Relaxed structures: amorphous SiO2/HfO2 with an oxide layer of 75% Nd and 25% W

Each slab has the added oxide between SiO2 below and HfO2 above. Learned potentials melted, quenched and relaxed it. DFT then relaxed only its middle, for up to 12 steps.

A slab (Hf24Nd6O111Si24W2), relaxed in r2SCAN:
167
Lattice="10.5 0 0 0 10.5 0 0 0 30" pbc="T T F"
O 0.204 5.249 5.356
O 2.096 7.242 5.489
O 9.776 2.42 5.61
O 10 7.893 5.711
O 7.37 8.236 5.694
O 7.091 1.838 5.756
O 4.869 7.239 5.825
O 8.949 10.359 5.82
Si 0.604 6.722 5.976
Si 8.625 1.405 6.242
Si 10.411 3.842 6.192
Si 3.409 7.758 6.334
Si 8.78 8.806 6.293
O 4.255 3.054 6.361
O 3.461 9.398 6.358
Si 6.324 7.329 6.546
Si 5.748 2.313 6.644
O 7.015 5.874 6.736
O 1.421 3.504 6.775
O 9.135 4.276 7.105
O 5.224 0.851 7.165
Si 2.862 2.906 7.282
Si 3.783 0.12 7.389
O 2.651 1.291 7.352
O 6.499 3.457 7.516
Si 7.624 4.631 7.56
O 0.657 6.54 7.593
O 3.221 7.095 7.812
O 8.755 1.414 7.885
O 8.639 8.682 7.941
O 6.136 8.044 8.01
Si 1.826 6.92 8.635
O 3.176 3.6 8.741
Si 7.291 8.768 8.9
O 3.758 9.966 8.85
O 7.843 4.937 9.123
O 7.026 10.352 9.148
O 1.249 8.354 9.255
Si 8.417 0.831 9.37
O 2.226 5.846 9.758
O 9.8 10.448 9.769
Si 3.301 4.624 9.999
O 7.496 7.649 10.084
O 4.87 4.863 10.159
Si 8.103 6.129 10.174
Si 0.621 9.559 10.177
Si 3.529 0.044 10.376
O 7.925 1.935 10.4
O 9.701 6.405 10.381
O 1.866 0.041 10.579
O 4.305 1.417 10.592
Nd 5.885 2.995 10.927
O 2.803 3.939 11.409
O 7.563 5.374 11.519
O 0.099 8.744 11.519
O 4.06 9.492 11.568
Si 10.225 7.188 11.702
O 0.971 6.313 12.265
O 9.056 7.093 12.832
Si 3.297 4.059 12.963
Si 7.853 6.01 12.988
O 4.859 3.586 13.111
Si 3.772 9.204 13.119
O 2.452 8.272 13.26
O 3.223 5.686 13.371
O 6.46 6.654 13.428
Si 2.012 6.742 13.466
O 2.189 3.308 13.885
O 3.339 0.057 13.969
O 8.251 4.842 13.998
O 4.943 8.578 14.035
Nd 0.088 4.322 14.195
Nd 0.76 0.433 14.57
O 6.02 0.477 14.731
O 1.011 6.556 14.726
Si 6.101 7.636 14.673
O 8.899 10.456 14.811
O 7.76 2.366 15.066
Nd 6.157 4.083 15.094
Si 7.577 0.808 15.301
O 7.357 8.371 15.272
O 0.036 2.359 15.526
W 4.339 0.558 15.613
O 5.57 6.572 15.787
O 3.977 4.684 16.014
O 4.567 2.254 16.107
O 2.935 7.486 16.115
O 0.469 9.31 16.11
O 2.367 0.758 16.316
O 0.49 4.703 16.316
Hf 8.809 9.006 16.541
Hf 0.91 6.819 16.803
O 7.583 0.335 16.879
W 3.97 6.306 16.939
O 4.718 10.006 16.909
Nd 2.325 3.228 16.956
O 9.519 7.188 17.001
O 7.51 3.946 17.057
Hf 9.413 3.082 17.173
O 2.458 5.651 17.813
Hf 1.213 10.25 17.905
O 0.313 1.682 18.187
O 4.719 7.464 18.19
O 7.158 8.592 18.176
O 9.691 9.763 18.282
O 9.963 4.443 18.418
O 5.231 5.031 18.382
O 1.314 8.289 18.504
O 5.593 1.59 18.587
Hf 6.584 3.397 18.756
O 8.231 2.12 18.864
Hf 6.921 10.45 18.898
Hf 6.646 6.715 19
O 2.84 0.197 19.158
O 3.145 3.169 19.278
O 7.542 4.872 19.683
O 8.402 7.12 19.884
Hf 4.169 1.482 19.991
Nd 3.47 8.421 19.988
Hf 9.821 8.536 19.996
Hf 9.749 1.397 20.052
Hf 3.975 4.902 20.114
Hf 9.498 5.187 20.139
O 2.829 6.359 20.339
O 8.3 10.319 20.297
O 5.398 10.243 20.374
O 0.448 10.257 20.527
O 5.433 3.247 20.573
O 10.409 3.232 20.635
O 5.518 6.712 20.561
O 0.235 6.763 20.57
O 4.294 1.475 22.202
O 9.546 1.476 22.201
O 4.294 4.976 22.203
O 9.545 4.975 22.198
O 4.295 8.474 22.2
O 9.544 8.481 22.2
O 1.574 1.48 22.395
O 6.823 1.473 22.401
O 1.573 4.979 22.397
O 6.821 4.972 22.397
O 1.572 8.481 22.392
O 6.822 8.476 22.398
Hf 0.459 3.229 22.683
Hf 5.708 3.222 22.687
Hf 0.459 6.73 22.68
Hf 5.709 6.724 22.685
Hf 0.456 10.23 22.681
Hf 5.708 10.225 22.686
Hf 3.042 1.476 23.787
Hf 8.296 1.474 23.789
Hf 3.045 4.977 23.788
Hf 8.296 4.974 23.784
Hf 3.042 8.478 23.784
Hf 8.295 8.477 23.786
O 1.897 3.229 24.212
O 4.339 3.225 24.16
O 7.149 3.225 24.214
O 9.59 3.228 24.157
O 1.899 6.73 24.207
O 4.341 6.729 24.16
O 7.151 6.724 24.209
O 9.591 6.729 24.154
O 1.892 10.229 24.211
O 4.333 10.225 24.154
O 7.144 10.226 24.219
O 9.586 10.23 24.156

A slab (Hf24Nd6O111Si24W2), relaxed in r2SCAN:
167
Lattice="10.5 0 0 0 10.5 0 0 0 30" pbc="T T F"
O 7.592 0.254 5.468
O 5.003 0.852 5.459
O 8.409 8.034 5.473
O 2.281 0.068 5.745
O 10.147 10.115 5.694
O 7.334 5.437 5.846
O 4.732 4.597 5.908
O 6.743 2.852 6.014
Si 8.635 9.6 5.996
Si 6.46 1.243 6.129
O 3.147 2.494 6.212
O 2.041 4.934 6.182
Si 3.574 0.929 6.257
O 9.927 5.965 6.279
Si 8.407 6.592 6.304
Si 6.264 4.363 6.464
Si 3.355 4.049 6.597
Si 0.918 10.482 6.643
Si 0.693 5.272 7.05
O 0.814 1.424 7.365
O 8.428 9.501 7.605
O 3.861 0.274 7.733
O 6.341 0.931 7.721
O 0.218 3.897 7.714
O 7.872 6.981 7.796
O 0.94 9.397 7.847
O 5.873 8.886 7.912
O 6.105 4.55 8.095
O 3.555 4.084 8.222
O 1.153 6.205 8.277
Si 7.405 8.448 8.301
Si 5.293 10.36 8.373
Si 0.314 2.493 8.456
O 9.287 2.164 8.849
Si 4.897 4.13 9.136
Si 1.563 8.785 9.266
O 2.952 7.824 9.453
O 1.217 2.626 9.791
Si 0.613 6.292 9.813
O 5.208 0.187 9.93
O 7.655 8.557 9.884
O 5.283 2.841 9.993
O 4.503 5.479 10.044
O 0.391 7.891 9.965
O 9.769 5.552 10.223
O 1.792 10.027 10.265
Si 8.736 2.247 10.367
Si 3.288 6.498 10.446
O 7.46 1.271 10.596
O 1.879 5.719 10.63
Si 5.814 1.479 10.692
O 8.24 3.685 10.943
O 7.374 6.241 11.105
Si 7.158 7.854 11.248
O 9.905 1.631 11.332
Si 8.632 5.232 11.341
O 5.588 8.274 11.338
Si 0.926 2.389 11.388
Si 2.081 10.256 11.84
O 2.109 1.39 11.948
O 3.515 7.05 11.983
O 5.571 1.375 12.24
O 0.702 3.608 12.348
O 3.559 9.739 12.271
Si 4.414 8.361 12.438
O 7.871 8.446 12.573
O 9.075 5.356 12.89
O 1.028 9.674 12.895
Nd 7.737 0.343 13.152
O 3.92 4.012 13.404
Nd 4.2 2.027 13.973
O 4.79 8.063 13.95
O 9.646 1.117 14.055
O 7.291 2.778 14.08
Nd 9.808 3.342 14.101
O 6.487 5.472 14.31
Nd 4.23 5.91 14.404
O 5.804 10.451 14.441
O 1.765 2.114 14.622
Nd 8.375 6.969 14.557
Hf 0.237 10.018 14.702
O 9.021 9.206 14.825
Si 6.854 4.038 14.992
O 1.202 8.326 15.638
O 5.506 3.678 15.904
O 8.221 4.421 15.864
O 6.729 7.897 15.947
W 6.01 9.507 15.969
O 3.401 1.268 16.377
W 1.624 2.21 16.383
O 0.494 0.647 16.473
O 0.023 3.281 16.458
O 7.101 0.14 16.745
O 2.568 3.863 16.72
O 9.725 6.793 16.721
O 4.173 6.212 16.779
Si 0.624 7.638 16.95
O 4.606 9.384 17.119
Hf 4.338 4.184 17.462
Hf 8.933 4.002 17.805
O 1.65 6.705 17.906
O 0.021 8.749 18.041
Nd 9.114 0.468 18.052
O 7.566 2.518 18.147
Hf 3.656 0.532 18.334
O 2.013 1.796 18.283
O 7.543 5.684 18.347
Hf 3.685 7.389 18.332
O 7.941 8.949 18.543
O 2.648 9.226 18.476
O 4.715 2.559 18.689
Hf 8.99 7.225 18.749
O 9.953 2.612 18.932
O 9.987 5.274 18.995
O 4.465 5.362 19.147
O 5.316 7.75 19.444
O 5.315 0.23 19.458
Hf 6.433 2.124 19.743
O 10.468 0.228 19.902
Hf 1.175 5.789 19.895
Hf 6.297 5.796 19.912
Hf 1.166 9.15 19.869
Hf 6.583 9.244 19.938
Hf 1.001 2.043 19.977
O 10.422 7.47 20.201
O 1.926 3.946 20.322
O 2.55 7.334 20.294
O 2.492 0.456 20.377
O 7.653 0.537 20.351
O 7.102 3.958 20.4
O 7.64 7.331 20.445
O 1.168 2.187 22.027
O 6.416 2.19 22.038
O 1.165 5.691 22.032
O 6.412 5.693 22.044
O 1.163 9.182 22.027
O 6.411 9.186 22.04
O 3.696 2.186 22.229
O 8.944 2.188 22.233
O 3.695 5.686 22.225
O 8.941 5.688 22.232
O 3.692 9.184 22.234
O 8.939 9.183 22.236
Hf 2.583 0.434 22.511
Hf 7.831 0.435 22.522
Hf 2.581 3.935 22.51
Hf 7.829 3.936 22.525
Hf 2.578 7.434 22.513
Hf 7.825 7.436 22.527
Hf 5.166 2.184 23.622
Hf 10.421 2.184 23.616
Hf 5.16 5.685 23.625
Hf 10.416 5.684 23.618
Hf 5.165 9.184 23.625
Hf 10.419 9.182 23.617
O 1.214 0.432 23.981
O 4.019 0.436 24.044
O 6.461 0.437 23.993
O 9.274 0.436 24.045
O 1.214 3.931 23.985
O 4.018 3.938 24.042
O 6.461 3.933 24
O 9.273 3.938 24.047
O 1.214 7.437 23.991
O 4.017 7.432 24.044
O 6.461 7.44 24.005
O 9.272 7.433 24.049

A slab (Hf24Nd6O111Si24W2), relaxed in r2SCAN:
167
Lattice="10.5 0 0 0 10.5 0 0 0 30" pbc="T T F"
O 1.678 7.81 5.272
O 2.26 10.498 5.505
O 1.025 2.388 5.715
O 9.948 6.637 5.738
O 1.518 5.007 5.77
O 4.038 8.484 5.924
O 7.526 5.428 6.043
Si 2.509 8.99 6.03
Si 1.042 6.544 6.054
Si 2.102 1.363 6.38
O 3.497 2.172 6.37
O 5.747 3.474 6.445
O 5.216 6.1 6.405
O 5.687 0.768 6.53
Si 0.705 3.779 6.49
O 9.637 4.157 6.463
Si 9.001 5.64 6.592
Si 6.244 4.941 6.891
Si 4.938 7.596 6.933
Si 4.978 2.168 6.985
O 6.199 8.6 7.205
O 2.074 9.091 7.583
O 1.365 6.654 7.653
Si 6.011 10.142 7.672
O 1.629 1.094 7.929
O 0.963 3.523 8.092
O 8.922 6.267 8.084
O 7.383 0.137 8.339
O 4.189 7.248 8.301
O 9.574 1.588 8.388
O 6.573 4.87 8.498
O 4.911 2.234 8.628
Si 1.471 7.997 8.578
Si 0.591 2.062 8.732
O 4.709 10.22 8.697
O 10.448 8.305 9.005
Si 8.236 1.189 9.207
Si 9.351 7.186 9.341
O 7.518 2.585 9.439
Si 4.598 1.024 9.675
Si 3.82 7 9.831
Si 6.792 3.955 9.853
O 2.325 7.76 9.941
O 3.514 5.451 10.043
O 8.278 8.118 10.116
O 3.168 1.277 10.39
O 0.495 2.115 10.357
O 10.08 6.183 10.426
O 8.634 0.334 10.52
O 7.896 4.816 10.642
O 5.708 0.99 10.853
O 5.66 3.574 10.962
O 4.729 7.605 11.031
Si 8.726 9.348 11.136
Si 9.162 5.294 11.448
Nd 2.067 5.273 11.606
O 10.269 9.191 11.674
Si 0.226 2.562 11.921
O 10.259 4.16 11.851
Si 2.833 1.546 11.976
Si 5.696 2.233 11.97
O 1.856 2.882 12.252
O 7.698 9.211 12.338
O 1.883 0.338 12.44
Si 4.356 7.638 12.648
O 4.21 2.012 12.671
O 8.682 6.155 12.686
O 1.162 7.138 12.742
O 3.179 8.755 12.83
W 1.28 8.998 12.788
O 9.892 1.824 13.014
O 6.845 2.251 13.028
O 3.662 6.22 13.065
O 5.649 8.13 13.503
Si 7.093 8.848 13.773
Si 8.442 6.185 14.29
O 0.712 9.187 14.38
O 8.06 7.761 14.595
Nd 8.237 1.743 14.746
O 7.18 5.305 14.725
O 7.28 10.104 14.742
O 9.918 5.819 14.934
Nd 1.98 6.318 14.952
O 3.118 4.235 15.586
O 2.967 8.004 15.753
O 8.438 3.534 16.242
O 5.878 2.831 16.506
O 0.673 3.064 16.515
Hf 6.621 4.62 16.564
O 5.684 9.234 16.627
Hf 9.851 4.77 16.736
Nd 7.922 8.953 16.876
O 8.503 0.727 16.991
W 2.355 3.474 16.997
O 1.325 5.531 17.086
O 5.177 6.119 17.128
Hf 4.241 8.048 17.142
O 8.338 6.08 17.178
O 3.09 1.885 17.376
Nd 5.317 0.895 17.638
O 3.715 9.523 18.477
O 9.894 9.496 18.605
O 2.69 4.102 18.716
O 9.928 4.547 18.762
O 6.729 4.66 18.78
O 3.32 6.896 18.816
O 7.048 10.227 18.841
Hf 8.989 0.728 18.945
O 6.77 7.434 18.852
O 10.246 6.967 19.006
Hf 1.488 5.93 19.214
Hf 5.164 6.1 19.284
Hf 8.415 6.126 19.275
O 0.311 1.853 19.59
O 5.07 2.182 19.688
O 8.218 2.362 19.975
Nd 2.805 1.937 20.303
Hf 10.237 8.582 20.345
Hf 3.299 8.76 20.322
Hf 6.497 3.353 20.376
Hf 9.998 3.437 20.414
Hf 6.72 8.924 20.375
O 1.58 7.58 20.509
O 5.031 7.601 20.599
O 8.456 7.615 20.659
O 1.221 4.658 20.78
O 5.093 4.815 20.819
O 8.623 10.14 20.833
O 1.793 10.242 20.788
O 8.38 4.794 20.864
O 4.947 10.091 20.878
O 3.228 3.593 22.488
O 6.73 3.594 22.49
O 10.23 3.595 22.492
O 3.229 8.844 22.477
O 6.727 8.846 22.478
O 10.23 8.849 22.476
O 3.228 0.87 22.672
O 6.729 0.87 22.676
O 10.229 0.874 22.674
O 3.229 6.117 22.683
O 6.73 6.118 22.681
O 10.23 6.12 22.672
Hf 1.478 5.003 22.972
Hf 4.979 5.004 22.974
Hf 8.48 5.003 22.974
Hf 1.478 10.255 22.959
Hf 4.978 10.254 22.958
Hf 8.479 10.257 22.959
Hf 3.229 2.336 24.068
Hf 6.729 2.336 24.07
Hf 10.229 2.336 24.072
Hf 3.229 7.592 24.064
Hf 6.73 7.593 24.064
Hf 10.23 7.591 24.059
O 1.48 3.629 24.444
O 4.978 3.629 24.443
O 8.478 3.629 24.446
O 1.478 8.882 24.43
O 4.977 8.883 24.431
O 8.475 8.882 24.427
O 1.479 1.187 24.49
O 4.977 1.187 24.488
O 8.479 1.187 24.492
O 1.474 6.442 24.494
O 4.979 6.442 24.497
O 8.483 6.443 24.494

A slab (Hf24Nd6O111Si24W2), relaxed in r2SCAN:
167
Lattice="10.5 0 0 0 10.5 0 0 0 30" pbc="T T F"
O 5.72 2.302 5.325
O 0.426 2.668 5.26
O 3.056 2.138 5.382
O 8.345 2.953 5.412
O 6.562 4.777 5.89
Si 6.883 3.196 6.02
Si 9.728 3.36 6.12
Si 4.426 1.811 6.173
Si 1.737 2.535 6.215
O 10.031 4.957 6.245
O 4.343 6.039 6.215
O 3.531 8.483 6.293
O 1.696 6.511 6.393
O 4.562 0.267 6.549
Si 3.181 6.99 6.795
Si 5.746 5.693 6.939
O 1.871 3.975 6.984
Si 0.891 5.282 7.085
O 1.403 1.349 7.291
O 6.633 6.939 7.427
Si 4.098 9.515 7.416
O 4.299 2.592 7.596
O 6.863 2.815 7.615
O 9.836 2.84 7.674
O 9.449 0.381 8.149
Si 0.095 1.511 8.247
O 5.412 4.876 8.3
O 5.341 8.984 8.305
Si 5.512 3.273 8.415
O 3.284 7.019 8.429
O 7.892 8.933 8.477
O 0.522 5.616 8.624
Si 6.588 8.017 8.631
O 2.936 9.624 8.567
Si 8.63 10.092 9.25
Si 2.825 8.228 9.434
O 0.488 1.558 9.852
O 5.352 2.831 9.927
O 1.361 7.779 9.99
O 7.529 0.424 10.134
Si 0.958 6.15 10.093
O 6.647 7.376 10.112
O 9.848 9.716 10.314
O 2.342 5.388 10.498
O 3.845 8.31 10.67
Si 0.089 0.528 11.072
O 10.374 6.055 11.249
Si 5.257 3.051 11.532
Si 7.858 0.207 11.735
Si 7.068 7.64 11.674
O 7.876 9.058 11.806
O 9.233 1.119 11.879
O 4.242 4.269 11.927
O 6.732 3.346 12.047
Si 2.893 5.135 11.996
O 1.147 10.365 12.046
O 4.536 1.657 12.085
Si 4.166 7.977 12.204
O 8.116 6.656 12.322
Nd 8.58 4.503 12.494
O 5.686 7.564 12.489
Nd 10.279 8.265 12.507
O 3.243 6.665 12.621
O 1.675 4.24 12.678
O 6.702 0.513 12.796
O 4.187 9.543 12.873
Si 5.103 0.494 13.066
O 9.355 9.933 13.958
Si 1.187 3.485 14.052
O 0.804 1.906 14.152
O 1.215 8.26 14.165
Nd 2.381 10.369 14.411
O 10.306 4.273 14.499
O 4.856 0.818 14.601
O 7.816 4.562 14.572
O 2.483 3.825 14.944
Hf 9.815 0.658 15.292
Si 8.96 4.064 15.554
O 8.736 2.423 15.706
O 3.223 8.816 16.099
Nd 6.436 1.694 16.213
O 6.699 8.298 16.167
O 0.823 10.252 16.161
O 2.771 1.649 16.263
Nd 0.936 7.841 16.396
W 3.145 3.399 16.648
O 4.91 3.436 16.56
O 8.467 10.402 16.707
O 9.235 7.835 16.777
O 9.2 4.81 16.944
O 2.55 5.219 17.016
Hf 4.896 8.511 17.01
Si 8 8.81 16.959
O 5.629 10.412 17.227
O 5.022 6.634 17.999
Nd 2.13 0.46 18.286
O 2.476 3.08 18.346
O 0.101 1.501 18.615
O 6.864 4.023 18.613
O 0.576 6.634 18.571
O 7.62 9.066 18.629
O 7.397 1.349 18.781
O 4.181 1.415 18.845
O 4.136 9.191 18.798
O 0.358 9.339 18.757
Hf 9.36 5.501 18.865
O 0.353 4.163 18.99
Hf 2.084 5.185 18.985
O 7.491 6.41 18.98
Hf 9.176 0.228 19.117
W 5.817 5.437 19.208
Hf 5.7 0.272 19.271
O 4.145 4.582 19.272
O 2.449 6.857 20.156
Hf 0.619 8.073 20.253
Hf 0.396 2.694 20.353
Hf 3.757 2.718 20.356
Hf 7.421 2.844 20.358
Hf 7.599 7.941 20.4
O 2.099 1.589 20.494
O 5.656 6.881 20.533
O 9.387 6.959 20.456
Hf 3.944 8.12 20.463
O 9.129 1.626 20.648
O 9.008 4.24 20.634
O 5.687 1.791 20.721
O 2.158 4.136 20.839
O 2.259 9.312 20.831
O 5.82 9.417 20.811
O 9.13 9.462 20.771
O 6.004 4.409 20.875
O 0.47 3.059 22.482
O 3.972 3.059 22.478
O 7.48 3.057 22.482
O 0.47 8.31 22.471
O 3.971 8.311 22.472
O 7.475 8.306 22.474
O 0.47 0.337 22.665
O 3.974 0.337 22.668
O 7.473 0.334 22.663
O 0.468 5.584 22.674
O 3.969 5.583 22.675
O 7.472 5.583 22.674
Hf 2.218 4.47 22.964
Hf 5.721 4.471 22.965
Hf 9.22 4.466 22.968
Hf 2.22 9.723 22.952
Hf 5.722 9.72 22.955
Hf 9.221 9.717 22.951
Hf 0.47 1.802 24.061
Hf 3.973 1.806 24.06
Hf 7.473 1.799 24.061
Hf 0.469 7.058 24.057
Hf 3.968 7.059 24.058
Hf 7.471 7.056 24.06
O 2.222 3.096 24.435
O 5.72 3.097 24.435
O 9.221 3.094 24.443
O 9.221 8.349 24.43
O 2.217 8.35 24.424
O 5.717 8.351 24.43
O 2.221 0.655 24.48
O 5.725 0.655 24.484
O 9.219 0.65 24.481
O 2.218 5.909 24.488
O 5.72 5.911 24.487
O 9.218 5.907 24.491

A slab (Hf24Nd6O111Si24W2), relaxed in r2SCAN:
167
Lattice="10.5 0 0 0 10.5 0 0 0 30" pbc="T T F"
O 8.34 2.939 5.293
O 9.342 5.638 5.532
O 2.795 9.296 5.723
O 4.373 0.968 5.881
O 0.444 3.66 5.891
O 0.24 7.899 5.857
Si 9.357 4.074 5.979
O 2.63 5.498 5.997
O 7.881 7.636 6.254
O 5.598 9.187 6.303
O 5.832 3.13 6.421
Si 9.432 7.019 6.4
Si 4.148 9.952 6.429
O 2.979 3.093 6.498
Si 1.805 4.212 6.623
O 5.072 6.774 6.591
Si 1.552 8.604 6.596
Si 4.413 2.364 6.729
Si 7.42 2.819 6.701
Si 6.339 7.835 6.868
Si 3.541 6.37 7.046
O 8.438 3.956 7.377
O 2.469 7.542 7.461
O 0.802 9.751 7.46
O 7.462 1.465 7.635
O 9.897 6.681 7.94
O 3.784 10.035 8.021
O 1.189 4.68 8.08
O 4.423 2.023 8.318
O 3.766 5.393 8.321
O 6.7 7.83 8.445
Si 0.62 0.262 8.699
O 9.77 1.144 8.685
O 1.883 1.278 8.699
Si 3.447 0.871 8.883
Si 0.252 5.694 8.941
Si 8.202 1.289 9.089
O 7.75 10.209 9.459
O 1.062 6.836 9.723
Si 6.955 8.829 9.674
O 9.96 4.76 9.985
Si 4.109 5.29 10.005
O 0.728 9.916 10.044
O 5.779 5.625 10.326
O 5.489 9.19 10.299
O 7.835 2.135 10.403
O 3.704 0.676 10.481
O 3.583 3.885 10.544
O 7.687 7.739 10.629
O 3.275 6.415 10.924
Si 7.002 6.34 11.177
Si 1.718 6.865 11.187
Si 4.84 10.296 11.259
Si 9.877 4.88 11.618
Si 0.668 9.617 11.643
O 6.005 0.753 11.792
O 8.315 5.523 11.778
Si 7.296 1.753 11.925
O 1.717 8.343 11.85
O 0.699 5.848 12.04
O 9.742 9.032 12.013
Nd 2.342 2.671 12.07
O 1.062 0.514 12.418
O 10.175 3.495 12.382
O 6.234 7.113 12.409
O 4.016 9.627 12.478
O 6.803 3.138 12.595
O 8.316 0.937 12.857
O 4.217 2.843 13.321
Nd 8.087 9.087 13.374
Si 5.678 3.436 13.739
O 5.485 5.081 13.887
Si 5.774 6.639 13.875
Si 4.317 9.122 13.963
Nd 10.28 1.648 14.1
O 4.33 7.455 14.164
O 5.885 9.514 14.269
O 1.766 2.579 14.356
O 9.944 9.692 14.666
O 7.045 7.067 14.774
O 5.95 2.853 15.194
O 3.773 9.919 15.236
Nd 3.68 2.483 15.708
O 1.649 8.468 15.688
O 7.45 9.858 16.077
W 5.721 9.768 16.238
W 0.213 9.312 16.255
Nd 2.958 6.577 16.518
O 0.029 0.685 16.593
Nd 7.983 5.985 16.572
O 9.643 4.56 16.694
O 9.633 7.915 16.741
O 5.1 0.852 16.837
O 3.932 4.564 16.756
O 5.076 8.096 16.796
O 1.17 6.39 18.239
O 0.95 9.432 18.188
O 6.342 5.983 18.282
O 0.896 2.679 18.407
O 6.203 9.717 18.432
O 3.584 2.55 18.483
O 8.868 2.59 18.556
O 6.085 2.72 18.566
Hf 10.123 4.273 18.598
O 3.775 6.37 18.633
O 9.017 9.681 18.64
Hf 10.165 0.983 18.695
Hf 4.887 4.38 18.673
O 8.988 6.196 18.684
O 3.705 9.685 18.672
Hf 4.944 0.978 18.945
Hf 10.188 7.876 18.923
Hf 4.981 8.039 18.945
Hf 2.236 2.7 19.992
Hf 2.272 6.182 20.045
O 1.123 0.848 20.103
Hf 7.501 2.702 20.075
O 1.129 4.507 20.117
Hf 7.503 6.076 20.097
Hf 2.274 9.66 20.069
Hf 7.62 9.715 20.07
O 6.455 7.897 20.25
O 6.399 0.904 20.344
O 6.329 4.461 20.325
O 1.136 7.932 20.34
O 3.638 4.412 20.38
O 8.885 4.379 20.45
O 8.918 0.936 20.502
O 3.617 0.962 20.545
O 8.929 7.954 20.545
O 3.674 7.963 20.558
O 2.498 2.684 22.184
O 7.75 2.684 22.174
O 2.5 6.183 22.186
O 7.751 6.184 22.174
O 2.498 9.686 22.185
O 7.749 9.685 22.175
O 5.024 2.679 22.38
O 10.277 2.681 22.375
O 5.025 6.179 22.378
O 10.278 6.181 22.373
O 5.024 9.68 22.38
O 10.276 9.679 22.376
Hf 3.911 0.93 22.672
Hf 9.164 0.93 22.66
Hf 3.911 4.429 22.671
Hf 9.163 4.43 22.659
Hf 3.913 7.929 22.67
Hf 9.164 7.929 22.659
Hf 1.246 2.679 23.767
Hf 6.5 2.679 23.761
Hf 1.246 6.179 23.767
Hf 6.5 6.178 23.761
Hf 1.246 9.679 23.767
Hf 6.5 9.678 23.762
O 2.541 0.933 24.144
O 7.793 0.932 24.132
O 2.541 4.43 24.143
O 7.793 4.432 24.13
O 2.541 7.932 24.141
O 7.792 7.931 24.129
O 0.1 0.93 24.187
O 5.354 0.929 24.193
O 0.099 4.431 24.189
O 5.353 4.429 24.192
O 0.099 7.928 24.189
O 5.353 7.928 24.192
